Relaxed surfaces of HfGe2O6 (Pbcn)

Miller indices refer to the conventional cell with roughly a = 13.6 Å, b = 5.5 Å, c = 4.9 Å. A slab's termination, or an adsorbate's site, needn't be the most stable one. Unless it was free, the lattice is the bulk crystal's, which may come from another functional.

A (310) slab (24 Ge, 12 Hf and 72 O atoms), relaxed in r2SCAN:
108
Lattice="4.9474 0 0 0 20.8396 0 0 0 24.6918" pbc="T T F"
O 1.327 1.588 7.131
O 1.146 12.008 7.131
O 0.794 4.803 7.166
O 1.68 15.223 7.166
O 1.632 8.679 7.268
O 0.842 19.098 7.268
Hf 1.245 6.724 7.814
Ge 1.119 10.326 7.831
Hf 1.229 17.144 7.814
Ge 1.355 20.746 7.831
Ge 0.786 3.164 7.859
Ge 1.688 13.584 7.859
O 4.408 9.853 8.07
O 3.013 20.273 8.07
O 4.105 2.735 8.315
O 3.316 13.155 8.315
O 2.938 6.132 8.401
O 4.483 16.552 8.401
O 0.502 0.178 9.393
O 1.747 3.509 9.37
O 1.972 10.598 9.393
O 0.727 13.929 9.37
O 0.159 7.125 9.473
O 2.315 17.544 9.473
Hf 3.717 9.631 9.893
Hf 3.704 20.051 9.893
Ge 3.434 2.835 9.951
Ge 3.987 13.254 9.951
Ge 3.507 6.256 10.118
Ge 3.914 16.676 10.118
O 2.857 1.114 10.163
O 4.293 4.609 10.226
O 2.608 7.906 10.225
O 4.564 11.534 10.163
O 3.128 15.029 10.226
O 4.813 18.325 10.225
O 1.843 5.736 10.965
O 0.631 16.156 10.965
O 4.922 2.457 11.083
Ge 0.958 4.124 11.116
O 0.406 9.212 11.105
O 2.499 12.877 11.083
Ge 1.516 14.544 11.116
O 2.068 19.632 11.105
Ge 1.068 7.52 11.217
Ge 1.406 17.94 11.217
Hf 1.244 0.803 11.395
Hf 1.23 11.222 11.395
O 2.464 3.14 11.626
O 0.01 13.559 11.626
O 4.367 6.739 11.804
O 3.054 17.159 11.804
O 2.848 10.088 11.858
O 4.573 20.508 11.858
O 0.375 4.281 12.834
O 2.099 14.701 12.834
O 1.893 7.63 12.887
O 0.581 18.05 12.887
O 2.484 0.81 13.065
O 4.937 11.23 13.065
Hf 3.704 3.147 13.297
Hf 3.717 13.567 13.297
Ge 3.542 6.849 13.475
Ge 3.879 17.269 13.475
O 0.026 1.492 13.609
O 2.88 5.157 13.587
Ge 3.432 10.245 13.576
O 2.448 11.912 13.609
O 4.541 15.577 13.587
Ge 3.989 20.665 13.576
O 4.317 8.633 13.726
O 3.104 19.053 13.726
O 2.091 2.835 14.528
O 0.134 6.463 14.467
O 1.819 9.76 14.466
O 0.383 13.255 14.528
O 2.34 16.883 14.467
O 0.655 20.18 14.466
Ge 1.034 8.113 14.574
Ge 1.44 18.533 14.574
Ge 1.514 1.115 14.741
Ge 0.96 11.535 14.741
Hf 1.243 4.738 14.799
Hf 1.231 15.158 14.799
O 2.633 7.245 15.218
O 4.788 17.664 15.218
O 3.2 0.441 15.321
O 4.445 3.771 15.299
O 4.221 10.86 15.321
O 2.976 14.191 15.299
O 0.464 8.237 16.291
O 2.01 18.657 16.291
O 0.842 1.215 16.376
O 1.631 11.634 16.376
O 1.934 4.516 16.622
O 0.539 14.936 16.622
Ge 4.161 0.785 16.833
Ge 3.26 11.205 16.833
Ge 3.593 4.043 16.861
Hf 3.719 7.645 16.878
Ge 3.828 14.463 16.861
Hf 3.702 18.065 16.878
O 4.105 5.691 17.424
O 3.316 16.11 17.424
O 3.268 9.566 17.526
O 4.153 19.986 17.526
O 3.62 2.361 17.561
O 3.801 12.781 17.561
